Relaxed point defects in SrBaCuH5 (Ama2)

Each is one defect in a periodic cell, named by the atoms that it adds and removes. Nearby atoms may have rearranged, and its site needn't be the most stable one. Unless it was free, the lattice is the bulk crystal's, which may come from another functional.

One H vacancy (Ba8Cu8H39Sr8, charge +1), relaxed in r2SCAN+rVV10:
63
Lattice="0 6.8663 6.9526 -7.4826 -6.8663 2.3175 7.4826 -6.8663 2.3175" pbc="T T T"
Sr 0.022 0.028 0.171
H 0.575 -2.128 1.996
H 3.162 -2.116 1.958
H 1.88 -5.199 2.12
H -5.607 -5.132 2.197
Ba -1.97 -2.945 2.21
Sr -3.754 -6.838 2.49
Cu 1.874 -1.349 2.573
H 3.144 -8.928 3.643
H 0.6 -8.923 3.652
H -0.588 -4.755 3.843
H 4.328 -4.755 3.833
H 1.871 -6.677 3.999
H -3.158 -4.752 4.073
H 6.897 -4.746 4.087
H -1.84 -7.045 4.196
H 5.582 -7.043 4.199
H 1.873 -1.383 4.275
Cu 1.876 -8.238 4.395
Ba -1.795 -9.804 4.531
H -5.622 -6.648 4.477
Ba 1.881 -4.02 4.486
H -1.879 -1.677 4.486
Cu -1.806 -5.482 4.62
Cu 5.542 -5.48 4.622
Ba -5.6 -3.888 4.603
Sr -0.082 0.094 4.636
H 1.876 1.721 4.59
Sr -3.763 -0.016 4.725
H 1.888 -8.32 5.987
H -1.738 -5.428 6.204
H 5.475 -5.421 6.206
H -3.159 2.123 6.218
H -4.354 -2.089 6.291
H -0.581 2.105 6.35
H -1.842 -0.183 6.508
Cu 1.863 -1.44 6.64
H 1.876 -5.272 6.734
H 0.615 -2.413 6.716
H 3.139 -2.377 6.725
H -1.853 -8.541 6.807
Ba -1.93 -2.945 6.868
Ba 5.667 -2.943 6.868
H 1.854 0.115 6.879
Cu -1.919 1.379 6.942
Ba 1.872 3.008 6.926
Sr 0.026 -6.885 7.037
Sr -3.658 -6.775 6.98
Cu -5.612 -1.338 6.983
H -0.584 -4.743 8.534
H -1.971 1.419 8.529
H 0.613 -8.953 8.601
H -5.605 -1.369 8.583
H -3.161 -4.758 8.678
H -1.903 -7.046 8.834
H 1.864 -6.646 8.855
Ba 1.873 -3.935 9.047
H -1.95 -1.661 9.123
H 5.713 -1.664 9.129
Sr -0.049 0.042 9.219
Sr 3.801 0.044 9.22
Cu -1.82 -5.484 9.266
H -1.748 -5.443 10.853

One H vacancy (Ba8Cu8H39Sr8, charge -1), loosely relaxed in r2SCAN+rVV10:
63
Lattice="0 6.8663 6.9526 -7.4826 -6.8663 2.3175 7.4826 -6.8663 2.3175" pbc="T T T"
Sr -0.021 0.027 0.105
H 0.612 -2.11 1.717
H -5.663 -5.155 2.207
H 1.866 -5.142 2.156
Ba -1.853 -2.968 2.244
Cu 1.918 -1.342 2.318
Sr -3.752 -6.853 2.396
Sr 0.016 -6.887 2.36
Sr 3.698 -6.884 2.359
H -3.153 -4.789 3.932
H 1.952 -1.369 3.901
H -1.871 1.401 3.925
H -4.304 -8.981 3.966
H 0.625 -9.027 3.976
H 6.91 -4.758 4.014
H -0.594 -4.741 4.017
H 4.346 -4.736 3.964
H 3.181 -8.965 4.063
H -1.86 -7.062 4.189
H 5.585 -7.06 4.203
H -5.618 -6.658 4.173
H 1.871 -6.68 4.176
Ba -1.833 -9.797 4.537
Ba 1.883 -3.912 4.531
H -1.918 -1.68 4.49
H 1.891 1.692 4.49
Cu 1.861 -8.229 4.648
Ba -5.544 -3.907 4.564
Cu -1.879 -5.512 4.656
Cu 5.602 -5.501 4.656
Sr -3.75 -0.004 4.725
Sr 0.031 0.014 4.722
Sr 3.73 0.003 4.79
H 0.595 -2.059 5.999
H 1.818 -8.239 6.248
H -1.902 -5.456 6.245
H -3.136 2.063 6.234
H 3.098 -2.148 6.285
H -0.574 2.119 6.321
H -4.302 -2.115 6.406
H -1.846 -0.192 6.507
H 1.874 0.155 6.629
H -1.857 -8.546 6.822
H 1.856 -5.177 6.808
Ba 1.891 2.971 6.825
Ba -1.709 -2.911 6.883
Ba 5.541 -2.944 6.896
Cu 1.764 -1.46 7.008
Cu -5.633 -1.359 6.971
Cu -1.866 1.361 6.963
Sr -0.011 -6.838 7.075
H -1.88 1.405 8.547
H 0.575 -8.992 8.632
H -3.143 -4.749 8.637
H -5.652 -1.368 8.566
H 5.579 1.4 8.583
H -0.557 -4.787 8.703
H 1.862 -6.669 8.84
H -1.897 -7.065 8.878
H -1.938 -1.676 9.137
Ba 1.944 -3.912 9.199
H 5.637 -1.696 9.153
Cu -1.878 -5.502 9.313

One Ba vacancy (Ba7Cu8H40Sr8, charge -2), loosely relaxed in r2SCAN+rVV10:
63
Lattice="0 6.8663 6.9526 -7.4826 -6.8663 2.3175 7.4826 -6.8663 2.3175" pbc="T T T"
Sr 0.005 0.078 0.244
H 0.544 -2.215 1.795
H 3.183 -2.219 1.815
H -5.62 -5.221 2.079
H 1.871 -5.188 2.084
Ba -2.028 -2.98 2.265
Cu 1.859 -1.446 2.378
Sr -3.759 -6.791 2.562
H 0.599 -8.915 3.776
H 3.138 -8.912 3.779
H -0.539 -4.781 3.872
H 4.28 -4.783 3.865
H 1.868 -1.43 3.978
H 1.865 -6.671 4.101
H -1.781 -7.092 4.216
H 5.506 -7.095 4.223
H -3.091 -4.782 4.181
H 6.829 -4.786 4.192
H -5.625 -6.76 4.306
Ba 1.88 -3.938 4.504
H -1.84 -1.69 4.47
Ba -1.721 -9.837 4.585
Cu 1.867 -8.229 4.575
Sr 0.019 0.096 4.576
H 1.877 1.702 4.56
Cu -1.741 -5.528 4.653
Cu 5.476 -5.529 4.656
Sr -3.789 -0.125 4.79
H 1.871 -8.408 6.155
H -1.657 -5.502 6.242
H 5.402 -5.501 6.246
H 0.577 -2.165 6.274
H 3.168 -2.155 6.287
H -3.139 2.124 6.283
H -0.577 2.138 6.295
H -1.785 -0.183 6.453
H 1.86 0.184 6.492
H -4.24 -1.883 6.674
H -1.893 -8.554 6.793
H 1.874 -5.237 6.788
Ba -1.923 -2.974 6.803
Ba 5.667 -2.974 6.804
Ba 1.873 3.037 6.773
Sr -3.76 -6.78 6.9
Cu 1.866 -1.383 6.886
Cu -1.857 1.364 6.936
Sr 0.048 -6.994 7.11
Cu -5.618 -1.197 7.158
H 1.871 -1.414 8.48
H -1.896 1.38 8.527
H 5.635 1.394 8.526
H -3.17 -4.732 8.589
H -0.603 -4.736 8.61
H -1.961 -7.045 8.775
H 1.867 -6.586 8.828
H -5.617 -1.258 8.75
H 0.511 -8.76 8.95
H -1.903 -1.709 9.112
H 5.639 -1.71 9.112
Ba 1.886 -3.928 9.176
Cu -1.895 -5.495 9.252
Sr -0.004 -0.02 9.268
Sr 3.744 -0.02 9.267

One Ba vacancy (Ba7Cu8H40Sr8, charge -1, atomic moments summing to 0.6 μB), loosely relaxed in r2SCAN+rVV10:
63
Lattice="0 6.8663 6.9526 -7.4826 -6.8663 2.3175 7.4826 -6.8663 2.3175" pbc="T T T"
Sr -0.111 -0.064 0.301
H 0.541 -2.232 1.796
H 3.188 -2.237 1.823
H 1.868 -5.231 2.131
Ba -2.021 -3.028 2.263
Cu 1.86 -1.435 2.34
Sr 0.025 -6.911 2.381
Sr 3.718 -6.906 2.395
Sr -3.647 -6.921 2.619
H 0.611 -9.012 3.812
H 3.125 -9.008 3.819
H -0.535 -4.796 3.885
H 4.275 -4.791 3.882
H 1.865 -1.39 3.939
H -3.113 -4.855 4.071
H 6.854 -4.864 4.076
H -5.626 -6.762 4.197
H 1.858 -6.754 4.233
H -1.714 -7.111 4.332
H 5.44 -7.109 4.343
Ba 1.884 -3.912 4.504
H -1.834 -1.709 4.474
H 1.877 1.784 4.546
Ba -1.735 -9.895 4.602
Cu 1.865 -8.348 4.638
Sr 0.026 0.118 4.578
Cu -1.757 -5.512 4.657
Cu 5.493 -5.508 4.659
Sr -3.743 -0.068 4.662
H 1.866 -8.491 6.233
H -1.736 -5.417 6.24
H 5.478 -5.41 6.242
H 0.581 -2.186 6.33
H 3.167 -2.159 6.311
H -3.121 2.13 6.272
H -0.572 2.188 6.292
H -1.753 -0.159 6.376
H 1.854 0.187 6.463
H 1.884 -5.198 6.724
H -1.886 -8.568 6.796
Ba -1.968 -2.904 6.829
Ba 5.691 -2.911 6.825
Sr -3.771 -6.764 6.911
Cu 1.871 -1.369 6.898
Cu -1.831 1.365 6.921
Ba 1.877 2.976 6.857
Sr 0.01 -6.931 6.986
H -4.144 -1.347 7.025
Cu -5.612 -0.698 7.357
H -5.624 0.754 8.281
H 1.873 -6.601 8.423
H 1.881 -1.397 8.495
H -1.868 1.323 8.514
H 5.609 1.336 8.512
H -3.176 -4.689 8.586
H -0.622 -4.728 8.596
H -1.989 -7.024 8.704
H -5.61 -1.373 8.794
Ba 1.885 -3.932 9.069
Cu -1.918 -5.495 9.237
H -1.855 -1.718 9.16
H 5.581 -1.72 9.155
H 0.404 -8.216 9.337

One Cu vacancy (Ba8Cu7H40Sr8, charge -1), loosely relaxed in r2SCAN+rVV10:
63
Lattice="0 6.8663 6.9526 -7.4826 -6.8663 2.3175 7.4826 -6.8663 2.3175" pbc="T T T"
Sr 0.007 0.017 0.037
H 0.595 -2.098 1.663
H -5.602 -5.116 2.089
H 1.882 -5.12 2.209
Sr -3.739 -6.85 2.348
Ba -1.849 -2.929 2.261
Cu 1.876 -1.319 2.308
Sr 0.055 -6.859 2.369
Sr 3.702 -6.86 2.376
H 1.88 -1.352 3.904
H -1.749 1.295 3.923
H -4.334 -8.965 3.968
H -3.149 -4.751 3.952
H 6.892 -4.743 3.97
H 0.581 -8.983 4.053
H 3.16 -8.981 4.066
H -1.869 -7.072 4.102
H 5.61 -7.071 4.105
H -5.612 -6.655 4.098
H -0.596 -4.769 4.069
H 4.338 -4.768 4.064
H 1.865 -6.65 4.249
Ba -5.599 -3.931 4.533
H -1.971 -1.662 4.499
H 1.877 1.701 4.48
Ba -1.908 -9.791 4.585
Cu -1.9 -5.546 4.646
Cu 5.64 -5.545 4.648
Ba 1.876 -3.866 4.588
Cu 1.867 -8.212 4.695
Sr -3.745 0.051 4.721
Sr 0.044 -0.09 4.938
Sr 3.698 -0.089 4.951
H 0.338 -2.309 6.087
H 3.401 -2.315 6.098
H -1.994 -5.57 6.238
H 1.872 -8.242 6.286
H -4.348 -2.087 6.255
H -3.155 2.128 6.319
H -0.584 2.097 6.349
H -1.928 -0.2 6.6
H 1.855 0.381 6.621
H -1.768 -8.526 6.819
H 1.871 -5.145 6.81
Ba -1.962 -3.026 6.82
Ba 5.697 -3.024 6.824
Cu -5.616 -1.346 6.934
Ba 1.868 2.954 6.879
Sr 0.001 -6.816 7.04
Cu -1.885 1.375 6.999
H -5.609 -1.389 8.52
H 0.604 -8.953 8.559
H -0.59 -4.736 8.64
H -1.85 1.433 8.583
H 5.612 1.433 8.587
H -3.164 -4.772 8.675
H 1.882 -1.342 8.676
H 1.862 -6.644 8.834
H -1.825 -7.066 8.926
Ba 1.878 -3.765 9.061
H -1.833 -1.728 9.102
H 5.6 -1.725 9.103
Cu -1.859 -5.49 9.32

One interstitial H atom (Ba8Cu8H41Sr8, charge +1), loosely relaxed in r2SCAN+rVV10:
65
Lattice="0 6.8663 6.9526 -7.4826 -6.8663 2.3175 7.4826 -6.8663 2.3175" pbc="T T T"
Sr -0.049 0.021 0.11
H 0.597 -2.117 1.656
H -5.702 -5.098 2.203
H 1.95 -5.1 2.197
Ba -1.867 -2.96 2.184
Cu 1.872 -1.354 2.322
Sr 3.782 -6.839 2.422
Sr -3.907 -6.739 2.405
Sr 0.147 -6.731 2.368
H -4.294 -8.885 3.923
H 0.537 -8.886 3.885
H -1.874 -7.109 3.873
H 1.883 -1.412 3.913
H 3.125 -8.982 3.999
H 4.343 -4.722 4.009
H 6.866 -4.718 4.022
H -1.877 1.404 3.958
H -3.152 -4.721 4.095
H -0.601 -4.716 4.089
H 5.6 -7.044 4.234
H -5.684 -6.643 4.234
H 1.909 -6.642 4.212
H -1.871 -1.692 4.433
H 1.872 1.691 4.52
Ba -1.882 -9.778 4.644
Cu 1.833 -8.213 4.632
Cu -1.871 -5.63 4.56
Ba -5.654 -3.896 4.605
Ba 1.91 -3.894 4.592
Cu 5.602 -5.487 4.688
Sr -3.755 -0.015 4.719
Sr 0.001 -0.009 4.718
Sr 3.702 -0.024 4.798
H 1.825 -8.272 6.223
H -1.868 -5.73 6.152
H 3.141 -2.113 6.333
H -4.311 -2.131 6.391
H 0.551 -2.125 6.389
H -3.179 2.067 6.38
H -0.593 2.058 6.427
H -1.884 -0.263 6.527
Ba -1.881 -3.184 6.562
H 1.821 0.202 6.577
H 1.862 -5.185 6.834
H -1.873 -8.549 6.895
Ba 5.598 -2.963 6.922
Ba 1.889 2.992 6.855
Cu -5.607 -1.36 6.999
Cu 1.855 -1.366 6.993
Cu -1.904 1.29 7.012
Sr 0.021 -6.886 7.137
H -1.886 -1.014 8.153
H -3.145 -4.674 8.548
H 5.61 1.502 8.532
H -0.607 -4.671 8.56
H -5.657 -1.369 8.586
H 1.928 -1.377 8.581
H -1.893 1.329 8.603
H 0.587 -8.978 8.665
H -1.882 -1.514 8.777
H -1.887 -6.99 8.905
H 1.898 -6.661 8.894
H 5.608 -1.667 9.149
Ba 1.849 -3.88 9.162
Cu -1.879 -5.397 9.257

One interstitial H atom (Ba8Cu8H41Sr8, charge -1), loosely relaxed in r2SCAN+rVV10:
65
Lattice="0 6.8663 6.9526 -7.4826 -6.8663 2.3175 7.4826 -6.8663 2.3175" pbc="T T T"
H 0.585 -2.082 1.599
H -5.688 -5.137 2.141
H 1.953 -5.117 2.136
H 3.145 -2.066 2.189
Sr -3.847 -6.82 2.334
Ba -1.873 -2.888 2.255
Sr 3.765 -6.831 2.447
Sr 7.428 -6.811 2.436
Cu 1.748 -1.289 2.379
H 3.159 -8.944 3.936
H -3.186 -4.742 3.922
H -0.565 -4.737 3.884
H 4.301 -4.72 3.947
H -1.888 1.493 3.92
H -1.859 -7.031 3.954
H 6.877 -4.719 3.976
H 1.617 -1.304 3.966
H 5.592 -7.002 4.24
H 1.786 -6.664 4.153
H -5.638 -6.618 4.207
Ba -1.863 -9.781 4.37
Cu -1.864 -5.492 4.528
Ba -5.628 -3.821 4.497
Ba 1.873 -3.824 4.506
H 1.836 1.773 4.462
H 0.668 -9.14 4.571
Cu 5.58 -5.427 4.645
H -1.879 -1.619 4.562
Cu 1.957 -8.174 4.693
Sr -3.713 0.113 4.84
Sr -0.041 0.126 4.821
H -1.85 -5.487 6.116
H 3.182 -2.051 6.137
H 2.108 -8.146 6.279
H -4.378 -2.092 6.384
H 0.616 -2.077 6.365
H -3.186 2.206 6.376
H 1.874 0.268 6.502
H -0.575 2.203 6.47
H -1.868 -8.563 6.686
H -1.867 -0.134 6.662
H 1.878 -5.104 6.773
Ba 2.089 3.068 6.822
Sr -3.769 -6.887 6.89
Sr 0.018 -6.892 6.916
Ba 5.6 -2.851 6.86
Cu -5.716 -1.302 6.914
Cu 1.96 -1.302 6.896
Ba -1.883 -2.975 6.976
Cu -1.907 1.452 7.037
H -3.152 -4.941 8.45
H 0.545 -8.924 8.474
H -0.594 -4.934 8.499
H -5.797 -1.334 8.509
H 2.049 -1.341 8.491
H 5.581 1.385 8.451
H -1.927 1.446 8.621
H -1.882 -7.151 8.699
H 1.831 -6.603 8.816
H -3.174 -2.252 9.102
H -0.544 -2.241 9.103
H 5.606 -1.633 9.145
Cu -1.883 -5.627 9.191
Ba 1.68 -3.794 9.159
Sr 0.075 0.083 9.188

One interstitial Ba atom (Ba9Cu8H40Sr8, charge +2), loosely relaxed in r2SCAN+rVV10:
65
Lattice="0 6.8663 6.9526 -7.4826 -6.8663 2.3175 7.4826 -6.8663 2.3175" pbc="T T T"
Sr 0.037 0.031 0.869
H 3.142 -2.272 1.756
H -5.962 -5.444 1.947
H 0.631 -2.067 2.081
H 1.882 -5.181 2.205
Ba -1.921 -2.961 2.192
Sr 3.749 -6.797 2.311
Cu 2.075 -1.35 2.472
H -3.268 -4.76 3.535
H 3.167 -9.063 3.818
H 0.518 -8.871 3.96
H 2.021 -1.314 4.048
H -1.921 1.252 4.002
H -1.84 -7 4.149
H -0.609 -4.806 4.108
H 5.326 -7.021 4.239
H 1.859 -6.712 4.196
H 4.307 -4.528 4.192
H -5.309 -6.682 4.276
H 6.834 -4.699 4.315
Cu -2.123 -5.398 4.435
Cu 1.941 -8.332 4.53
Ba 1.849 -3.794 4.474
H -1.773 -1.738 4.469
H 1.819 1.649 4.549
Ba -1.898 -9.746 4.638
Ba -5.524 -3.988 4.568
Cu 5.456 -5.48 4.739
Sr -3.722 -0.128 4.67
Sr 3.694 0.12 4.84
Sr 0.01 -0.044 4.862
Sr -0.015 -6.641 5.888
H -2.21 -5.34 6.028
H -4.076 -2.375 6.014
H 1.822 -8.318 6.15
H -0.669 2.074 6.192
H 3.161 -2.137 6.255
H 0.632 -2.18 6.379
H -3.219 2.15 6.382
H -6.561 -2.616 6.584
H -1.924 -0.207 6.599
H -5.038 -0.072 6.663
H 1.81 0.186 6.672
H 1.772 -5.268 6.806
Ba 5.499 -3.185 6.82
Ba -1.806 -2.935 6.896
H 4.865 0.056 6.917
Ba 1.686 2.968 6.93
Cu -5.11 -1.751 7
Cu 1.911 -1.411 6.984
Cu -1.906 1.38 6.953
H -1.446 -8.225 7.093
H -0.836 -4.902 8.381
H -5.6 -1.435 8.515
H -1.776 1.432 8.529
H 1.982 -1.442 8.571
H -3.296 -4.252 8.807
H 6.136 -1.588 8.957
Ba 1.779 -3.894 9.115
H -1.779 -1.7 9.17
Sr -3.7 -0.038 9.176
Sr 0.034 -0.036 9.157
Ba -0.065 -7.163 9.285
Cu -2.192 -5.2 9.365
H -1.528 -5.409 10.834

One interstitial Ba atom (Ba9Cu8H40Sr8, charge +3, atomic moments summing to 0.6 μB), loosely relaxed in r2SCAN+rVV10:
65
Lattice="0 6.8663 6.9526 -7.4826 -6.8663 2.3175 7.4826 -6.8663 2.3175" pbc="T T T"
Sr -0.002 0.023 0.799
H 0.607 -2.103 2.038
Ba -1.921 -2.977 2.133
Sr 3.777 -6.705 2.3
H 1.852 -5.166 2.267
Sr -3.717 -6.921 2.36
Cu 2.024 -1.391 2.448
H -3.329 -4.712 3.473
H -4.35 -9.058 3.976
H 0.442 -8.759 4.012
H 2.007 -1.369 4.028
H -1.929 1.314 3.976
H 3.088 -9.074 4.062
H -0.668 -4.771 4.085
H 4.256 -4.622 4.082
H 5.322 -7.023 4.245
H -1.947 -6.94 4.175
H 6.797 -4.686 4.227
H -5.41 -6.69 4.329
H 1.867 -6.644 4.339
Cu -2.202 -5.31 4.419
H -1.77 -1.735 4.436
Ba -5.589 -4.021 4.466
Sr -3.717 -0.132 4.55
H 1.863 1.679 4.528
Ba -1.946 -9.776 4.601
Cu 1.85 -8.26 4.647
Ba 1.819 -3.814 4.563
Cu 5.455 -5.462 4.721
Sr 0.016 -0.007 4.8
Sr 3.694 0.086 4.806
H -4.172 -2.458 5.816
Sr -0.17 -6.58 5.871
H -2.361 -5.221 5.997
H -0.691 2.097 6.209
H 1.632 -8.252 6.289
H -3.261 2.179 6.34
H 3.142 -2.157 6.354
H 0.629 -2.205 6.549
H -1.86 -0.185 6.46
H 1.817 0.214 6.626
H -6.422 -2.745 6.685
Ba 5.533 -3.111 6.827
H 5.05 0.022 6.848
Ba -1.884 -2.86 6.888
H -4.33 -0.486 6.918
Cu -1.957 1.364 6.897
H -1.488 -8.254 7.027
Cu -5.046 -1.901 6.978
Cu 1.914 -1.347 7.02
Ba 1.667 2.924 6.986
H 1.631 -5.525 7.15
H -0.848 -4.913 8.217
H -5.573 -1.492 8.428
H -1.876 1.389 8.486
H 1.997 -1.308 8.621
H -5.882 1.273 8.757
H 6.248 -1.619 8.874
Ba 0.219 -7.074 9.102
Ba 1.728 -3.731 9.148
H -3.203 -4.183 9.207
H -1.795 -1.66 9.164
Sr -0.008 0.016 9.172
Cu -2.062 -5.261 9.305
H -1.257 -5.39 10.724

One interstitial Sr atom (Ba8Cu8H40Sr9, charge +2), loosely relaxed in r2SCAN+rVV10:
65
Lattice="0 6.8663 6.9526 -7.4826 -6.8663 2.3175 7.4826 -6.8663 2.3175" pbc="T T T"
H 3.069 -2.147 1.734
H 0.539 -2.302 2.003
H 1.871 -5.213 2.098
Sr 7.381 -6.881 2.335
Sr -0.017 -6.825 2.327
H -5.577 -5.234 2.271
Ba -1.98 -2.907 2.341
Cu 1.773 -1.377 2.387
Sr -3.873 -6.796 2.983
H 3.163 -8.945 3.741
H 0.566 -9.013 3.849
H -1.388 1.569 3.773
H 2.056 -1.314 3.942
H -0.598 -4.647 4.094
H -1.731 -7.067 4.174
H 1.931 -6.718 4.166
H 5.501 -6.986 4.27
H -5.944 -6.698 4.298
H -3.165 -4.777 4.283
Ba 1.891 -3.809 4.315
H 4.368 -4.662 4.382
Ba -1.856 -9.864 4.451
Cu 1.867 -8.341 4.487
Cu 5.826 -5.395 4.53
Ba -5.745 -3.977 4.646
Sr 0.108 -0.041 4.597
H 1.864 1.608 4.578
Cu -1.786 -5.537 4.705
H -2.169 -1.398 4.735
Sr 3.794 0.024 4.86
H 0.673 -2.035 5.817
H -2.936 1.589 5.803
H -0.547 -11.608 5.914
H 2.049 -8.386 6.075
Sr 3.651 -6.504 6.07
H -1.737 -5.68 6.288
H 3.14 -2.215 6.405
H 1.495 -5.019 6.697
H -4.552 -2.641 6.693
H -1.89 -8.612 6.765
Sr -3.101 -0.739 6.835
H 2.006 0.1 6.794
Ba 1.889 2.996 6.815
Sr 0.065 -7.089 6.948
Ba 5.591 -2.935 6.876
Cu -5.774 -1.493 6.935
Cu 1.782 -1.514 6.906
H -0.9 0.271 6.86
Cu -1.689 1.692 6.941
H -0.798 2.976 6.941
Ba -1.104 -3.403 7.031
H -2.693 1.441 8.225
H 1.201 -1.89 8.335
H 2.168 -6.978 8.392
H -5.48 -1.141 8.453
H 0.444 -8.992 8.57
H -2.98 -4.719 8.607
H 5.421 1.337 8.601
H -1.837 -7.125 8.89
H -2.126 -1.566 8.878
H -0.348 -4.966 9.069
Sr 3.6 -0.138 9.073
Ba 2.192 -4.146 9.241
H 5.479 -1.664 9.168
Cu -1.823 -5.583 9.342

One interstitial Cu atom (Ba8Cu9H40Sr8, charge +1), loosely relaxed in r2SCAN+rVV10:
65
Lattice="0 6.8663 6.9526 -7.4826 -6.8663 2.3175 7.4826 -6.8663 2.3175" pbc="T T T"
H 0.614 -2.184 1.754
H 3.155 -2.16 1.917
H 1.903 -5.212 2.115
H -5.654 -5.239 2.202
Ba -1.866 -2.923 2.334
Sr 7.413 -6.827 2.441
Cu 1.829 -1.299 2.357
Sr -3.733 -6.95 2.463
H 0.626 -9.028 3.727
H -0.551 -4.758 3.899
H 1.782 -1.236 3.946
H -1.575 1.429 3.866
H 3.217 -8.92 3.976
H -3.096 -4.815 3.955
H -1.783 -7.079 4.137
H -5.613 -6.655 4.143
H 1.931 -6.7 4.15
H 5.468 -6.989 4.219
H 4.39 -4.628 4.395
Ba 1.883 -3.782 4.363
Cu 1.812 -8.31 4.51
Ba -1.748 -9.822 4.565
Cu -1.805 -5.53 4.592
Cu 5.812 -5.43 4.604
Ba -5.455 -3.943 4.563
H 1.809 1.69 4.56
Sr 3.76 -0.007 4.72
H -2.494 -1.48 4.902
Sr -0.027 0.051 4.928
H 0.629 -2.054 6.039
H 1.808 -8.306 6.102
H -0.453 -11.589 6.166
Sr 3.599 -6.488 6.16
H -1.788 -5.559 6.186
H -6.723 -2.16 6.223
H -4.889 -0.124 6.18
H 3.203 -2.12 6.284
Cu -3.266 -0.918 6.305
H 1.599 -5.065 6.702
H 1.914 0.167 6.676
H -1.842 -8.538 6.815
Ba 5.716 -2.952 6.826
H -0.64 1.98 6.777
Cu 1.865 -1.454 6.911
Cu -2.166 1.399 6.9
Ba 1.99 3.013 6.873
Cu -5.521 -1.431 6.992
Sr 0.03 -6.954 7.09
Ba -1.436 -3.205 7.092
H -4.034 -2.28 7.055
H -1.974 -0.249 7.134
H 4.405 -4.9 7.984
H -3.021 1.939 8.161
H 1.704 -1.629 8.474
H -5.758 -1.269 8.549
H -3.05 -4.829 8.582
H 5.459 1.387 8.619
H -1.885 -7.146 8.918
H -0.395 -4.998 8.947
Sr 3.675 -0.146 9.142
Ba 2.19 -4.102 9.213
H -1.816 -1.777 9.205
H 5.601 -1.78 9.166
Sr -0.012 -0.006 9.267
Cu -1.855 -5.6 9.358

One interstitial Cu atom (Ba8Cu9H40Sr8, charge +2, atomic moments summing to 0.7 μB), loosely relaxed in r2SCAN+rVV10:
65
Lattice="0 6.8663 6.9526 -7.4826 -6.8663 2.3175 7.4826 -6.8663 2.3175" pbc="T T T"
Sr -0.058 0.038 0.12
H 0.613 -2.22 1.801
H 3.17 -2.155 1.932
H 1.908 -5.229 2.116
H -5.636 -5.253 2.2
Sr -0.004 -6.867 2.336
Ba -1.862 -2.943 2.313
Cu 1.83 -1.305 2.338
Sr -3.73 -6.92 2.521
H 0.622 -9.037 3.711
H -3.101 -4.815 3.936
H -0.552 -4.76 3.887
H 1.795 -1.245 3.93
H -1.624 1.428 3.863
H 3.217 -8.922 3.979
H 1.919 -6.706 4.145
H -1.772 -7.072 4.177
H -5.634 -6.645 4.188
H 5.514 -7.01 4.277
Ba 1.863 -3.794 4.344
H 4.38 -4.647 4.371
Cu 1.803 -8.317 4.499
Ba -1.731 -9.83 4.574
Cu -1.805 -5.51 4.591
Cu 5.807 -5.428 4.594
Ba -5.464 -3.928 4.561
H 1.803 1.722 4.555
Sr 3.762 0.008 4.719
Sr -0.014 0.066 4.876
H -2.482 -1.476 4.965
H 0.612 -2.039 5.996
H 1.796 -8.303 6.092
Sr 3.588 -6.504 6.124
H -0.442 -11.586 6.191
H -1.81 -5.519 6.181
H -4.851 -0.128 6.153
H 3.203 -2.128 6.304
Cu -3.269 -0.911 6.301
H 1.606 -5.063 6.703
H 1.914 0.173 6.672
H -1.844 -8.536 6.817
Ba 5.733 -2.954 6.817
H -0.64 1.951 6.755
Cu 1.845 -1.445 6.875
Cu -2.17 1.37 6.865
Ba 2 2.975 6.892
Sr 0.012 -6.931 7.042
H -4.035 -2.267 7.012
Cu -5.491 -1.386 7.022
Ba -1.394 -3.2 7.129
H -1.976 -0.247 7.157
H 4.417 -4.902 7.988
H -3.027 1.912 8.117
H 1.656 -1.64 8.434
H 0.735 -8.904 8.602
H -3.036 -4.828 8.587
H -5.728 -1.332 8.588
H 5.466 1.375 8.628
H -1.9 -7.15 8.929
H -0.376 -5.025 8.957
Sr 3.662 -0.161 9.117
Ba 2.167 -4.103 9.217
H 5.607 -1.783 9.162
H -1.857 -1.75 9.215
Cu -1.845 -5.604 9.361

H in place of one Ba atom (Ba7Cu8H41Sr8, charge -1), loosely relaxed in r2SCAN+rVV10:
64
Lattice="0 6.8663 6.9526 -7.4826 -6.8663 2.3175 7.4826 -6.8663 2.3175" pbc="T T T"
H 0.583 -2.238 1.704
H 3.217 -2.121 1.842
H 1.909 -5.155 2.087
H -5.768 -5.189 2.156
Sr 0.023 -6.833 2.32
Ba -1.97 -2.937 2.281
Cu 1.834 -1.417 2.359
Sr -3.773 -6.663 2.678
H 3.188 -8.888 3.796
H 0.643 -8.84 3.779
H 4.418 -4.667 3.846
H -0.515 -4.762 3.886
H -1.865 1.343 3.877
H 5.652 -7.08 4.006
H 1.87 -1.423 3.956
H 1.978 -6.625 4.085
H -1.772 -7.042 4.249
H -5.772 -6.747 4.247
H 7.034 -4.737 4.157
H -3.061 -4.698 4.283
Ba -1.704 -9.763 4.462
Ba 1.898 -3.941 4.52
H -1.814 -1.639 4.493
Cu 1.929 -8.171 4.572
H 1.871 1.674 4.562
Cu 5.29 -5.694 4.674
Cu -1.712 -5.482 4.697
Sr 0.074 0.012 4.729
Sr -3.778 -0.118 4.836
H 0.268 -11.475 6.11
H 1.876 -8.364 6.15
H -3.137 2.089 6.212
H -1.6 -5.48 6.285
H 0.585 -2.127 6.265
H 3.193 -2.137 6.273
H -0.581 2.131 6.332
H -4.345 -2.042 6.365
H -1.783 -0.182 6.521
H 1.934 0.182 6.555
H -1.797 -8.611 6.802
H 1.939 -5.219 6.811
Ba 5.63 -2.986 6.849
Ba -1.954 -2.948 6.835
Ba 1.895 3.047 6.786
Sr -3.723 -6.784 6.904
Cu 1.898 -1.402 6.906
Sr 0.069 6.719 6.929
H -7.027 -1.804 7.046
Cu -1.884 1.378 6.959
Sr 0.101 -6.961 7.139
Cu -5.491 -1.243 7.131
H 1.859 -1.44 8.493
H -1.932 1.438 8.546
H -0.559 -4.707 8.643
H 5.73 1.404 8.575
H -3.133 -4.731 8.683
H -5.313 -1.3 8.712
H -1.917 -7.048 8.858
H 1.896 -6.602 8.89
H 5.566 -1.757 9.094
H -1.929 -1.619 9.134
Sr 3.732 -0.023 9.148
Ba 1.914 -3.92 9.209
Cu -1.83 -5.481 9.287
